Relaxed structures: P-3m1 PtSe2(0001) on Fm-3m NaH(100)

7 cells of PtSe2(0001) on 8 of NaH(100), with [1-100] along [011]; the film is strained by +4.2% and +3.1% in the plane and −5.3% along its normal. The learned potential PET-MAD placed the film on the substrate, for up to three pairs of terminations. DFT then relaxed up to 6 Å on each side of the interface, with the rest of the substrate held and the rest of the film rigid, and the same atoms of each slab alone.

The interface (64 H, 64 Na, 21 Pt and 42 Se atoms), relaxed in r2SCAN+rVV10:
191
Lattice="-6.7302 0 0 -3.3651 -13.4605 0 0 0 46.08" pbc="T T F"
H -6.732 -13.457 6.965
H -3.367 -13.457 6.965
Na -8.41 -11.778 6.986
Na -5.045 -11.778 6.986
H -6.732 -10.091 6.965
H -3.367 -10.091 6.965
Na -8.41 -8.413 6.986
Na -5.045 -8.413 6.986
H -6.732 -6.726 6.965
H -3.367 -6.726 6.965
Na -5.045 -5.048 6.986
Na -1.68 -5.048 6.986
H -6.732 -3.361 6.965
H -3.367 -3.361 6.965
Na -5.045 -1.682 6.986
Na -1.68 -1.682 6.986
Na -10.085 -13.454 9.354
Na -6.72 -13.454 9.354
H -8.41 -11.771 9.36
H -5.045 -11.771 9.36
Na -6.72 -10.089 9.354
Na -3.355 -10.089 9.354
H -8.41 -8.406 9.36
H -5.045 -8.406 9.36
Na -6.72 -6.723 9.354
Na -3.355 -6.723 9.354
H -5.045 -5.041 9.36
H -1.68 -5.041 9.36
Na -6.72 -3.358 9.354
Na -3.355 -3.358 9.354
H -5.045 -1.676 9.36
H -1.68 -1.676 9.36
Na -8.413 -11.778 11.728
Na -5.048 -11.778 11.728
H -6.73 -10.095 11.728
H -3.365 -10.095 11.728
Na -8.413 -8.413 11.728
Na -5.048 -8.413 11.728
H -6.73 -6.73 11.728
H -3.365 -6.73 11.728
Na -5.048 -5.048 11.728
Na -1.683 -5.048 11.728
H -6.73 -3.365 11.728
H -3.365 -3.365 11.728
Na -5.048 -1.683 11.728
Na -1.683 -1.683 11.728
H -3.365 0 11.728
H 0 0 11.728
H -8.413 -11.778 14.108
H -5.048 -11.778 14.108
Na -6.73 -10.095 14.108
Na -3.365 -10.095 14.108
H -8.413 -8.413 14.108
H -5.048 -8.413 14.108
Na -6.73 -6.73 14.108
Na -3.365 -6.73 14.108
H -5.048 -5.048 14.108
H -1.683 -5.048 14.108
Na -6.73 -3.365 14.108
Na -3.365 -3.365 14.108
H -5.048 -1.683 14.108
H -1.683 -1.683 14.108
Na -3.365 0 14.108
Na 0 0 14.108
Na -8.413 -11.778 16.488
Na -5.048 -11.778 16.488
H -6.73 -10.095 16.488
H -3.365 -10.095 16.488
Na -8.413 -8.413 16.488
Na -5.048 -8.413 16.488
H -6.73 -6.73 16.488
H -3.365 -6.73 16.488
Na -5.048 -5.048 16.488
Na -1.683 -5.048 16.488
H -6.73 -3.365 16.488
H -3.365 -3.365 16.488
Na -5.048 -1.683 16.488
Na -1.683 -1.683 16.488
H -3.365 0 16.488
H 0 0 16.488
H -8.413 -11.778 18.867
H -5.048 -11.778 18.867
Na -6.73 -10.095 18.867
Na -3.365 -10.095 18.867
H -8.413 -8.413 18.867
H -5.048 -8.413 18.867
Na -6.73 -6.73 18.867
Na -3.365 -6.73 18.867
H -5.048 -5.048 18.867
H -1.683 -5.048 18.867
Na -6.73 -3.365 18.867
Na -3.365 -3.365 18.867
H -5.048 -1.683 18.867
H -1.683 -1.683 18.867
Na -3.365 0 18.867
Na 0 0 18.867
H -6.718 -13.458 21.242
Na -8.417 -11.777 21.248
H -6.718 -10.096 21.242
Na -8.414 -8.415 21.249
H -6.721 -6.733 21.249
H -3.356 -3.361 21.249
Na -5.049 -1.679 21.249
Na -5.029 -11.777 21.251
H -3.361 -10.094 21.258
Na -5.033 -8.411 21.251
H -3.359 -6.727 21.255
Na -1.676 -5.05 21.251
Na -5.041 -5.044 21.251
H -6.724 -3.367 21.255
Na -1.668 -1.683 21.251
H -6.726 0 21.258
Na -6.717 -13.451 23.603
H -8.386 -11.776 23.603
H -5.029 -11.776 23.639
Na -6.716 -10.101 23.602
H -8.389 -8.43 23.61
H -5.029 -8.399 23.636
Na -6.721 -6.745 23.631
H -1.664 -5.067 23.623
H -5.029 -5.025 23.624
Na -3.356 -3.347 23.632
H -5.024 -1.662 23.61
H -1.664 -1.693 23.635
Na -3.358 -10.089 23.707
Na -3.359 -6.715 23.673
Na -6.723 -3.377 23.671
Na -6.723 -0.003 23.706
Se -2.987 -11.786 26.567
Se -6.37 -9.863 26.588
Se -2.99 -7.934 26.573
Se -6.364 -6.021 26.583
Se -2.998 -4.089 26.583
Se -6.356 -2.176 26.573
Se -3.005 -0.246 26.588
Pt -7.491 -11.785 27.824
Pt -4.126 -9.862 27.809
Pt -7.491 -7.938 27.823
Pt -4.126 -6.017 27.817
Pt -7.491 -4.093 27.817
Pt -4.126 -2.172 27.823
Pt -0.762 -0.247 27.809
Se -5.246 -11.785 29.034
Se -8.627 -9.864 29.042
Se -5.249 -7.937 29.037
Se -1.891 -6.021 29.042
Se -5.256 -4.089 29.042
Se -1.884 -2.173 29.037
Se -5.262 -0.245 29.041
Se -3.032 -11.785 31.5
Se -6.397 -9.863 31.5
Se -3.032 -7.94 31.5
Se -6.397 -6.017 31.5
Se -3.032 -4.094 31.5
Se -6.397 -2.171 31.5
Se -3.032 -0.248 31.5
Pt -7.525 -11.784 32.731
Pt -4.16 -9.861 32.731
Pt -7.525 -7.938 32.731
Pt -4.16 -6.016 32.731
Pt -7.525 -4.093 32.731
Pt -4.16 -2.17 32.731
Pt -0.794 -0.247 32.731
Se -5.285 -11.785 33.959
Se -8.65 -9.862 33.959
Se -5.285 -7.939 33.959
Se -1.92 -6.016 33.959
Se -5.285 -4.093 33.959
Se -1.92 -2.17 33.959
Se -5.285 -0.247 33.959
Se -3.054 -11.791 36.583
Se -6.419 -9.868 36.583
Se -3.054 -7.945 36.583
Se -6.419 -6.022 36.583
Se -3.054 -4.099 36.583
Se -6.419 -2.176 36.583
Se -3.054 -0.253 36.583
Pt -7.545 -11.791 37.802
Pt -4.18 -9.868 37.802
Pt -7.545 -7.945 37.802
Pt -4.18 -6.022 37.802
Pt -7.545 -4.099 37.802
Pt -4.18 -2.176 37.802
Pt -0.815 -0.253 37.802
Se -5.307 -11.791 39.033
Se -8.672 -9.868 39.033
Se -5.307 -7.945 39.033
Se -1.942 -6.022 39.033
Se -5.307 -4.099 39.033
Se -1.942 -2.176 39.033
Se -5.307 -0.254 39.033

The strained slab of P-3m1 PtSe2(0001) alone (21 Pt and 42 Se atoms), relaxed in r2SCAN+rVV10:
63
Lattice="-6.7302 0 0 -3.3651 -13.4605 0 0 0 25.92" pbc="T T F"
Se -2.973 -11.787 6.694
Se -6.338 -9.864 6.695
Se -2.974 -7.941 6.695
Se -6.338 -6.018 6.695
Se -2.973 -4.095 6.695
Se -6.339 -2.172 6.695
Se -2.973 -0.25 6.695
Pt -7.465 -11.787 7.936
Pt -4.1 -9.864 7.936
Pt -7.466 -7.941 7.936
Pt -4.1 -6.018 7.936
Pt -7.465 -4.095 7.936
Pt -4.101 -2.172 7.936
Pt -0.735 -0.249 7.937
Se -5.227 -11.786 9.157
Se -8.592 -9.863 9.157
Se -5.227 -7.941 9.156
Se -1.861 -6.018 9.157
Se -5.227 -4.095 9.157
Se -1.862 -2.172 9.156
Se -5.226 -0.249 9.156
Se -3 -11.782 11.731
Se -6.365 -9.859 11.731
Se -3 -7.936 11.731
Se -6.365 -6.013 11.731
Se -3 -4.09 11.731
Se -6.365 -2.168 11.731
Se -3 -0.245 11.731
Pt -7.493 -11.781 12.962
Pt -4.128 -9.858 12.962
Pt -7.493 -7.935 12.962
Pt -4.128 -6.012 12.962
Pt -7.493 -4.089 12.962
Pt -4.128 -2.167 12.962
Pt -0.763 -0.243 12.962
Se -5.253 -11.781 14.191
Se -8.618 -9.858 14.191
Se -5.253 -7.936 14.191
Se -1.888 -6.013 14.191
Se -5.253 -4.09 14.191
Se -1.888 -2.167 14.191
Se -5.253 -0.244 14.191
Se -3.022 -11.788 16.814
Se -6.387 -9.865 16.814
Se -3.022 -7.942 16.814
Se -6.387 -6.019 16.814
Se -3.022 -4.096 16.814
Se -6.387 -2.173 16.814
Se -3.022 -0.25 16.814
Pt -7.513 -11.787 18.033
Pt -4.148 -9.864 18.033
Pt -7.513 -7.941 18.033
Pt -4.148 -6.019 18.033
Pt -7.513 -4.096 18.033
Pt -4.148 -2.173 18.033
Pt -0.783 -0.25 18.033
Se -5.275 -11.788 19.264
Se -8.64 -9.865 19.264
Se -5.275 -7.942 19.264
Se -1.91 -6.019 19.264
Se -5.275 -4.096 19.264
Se -1.91 -2.173 19.264
Se -5.275 -0.25 19.264
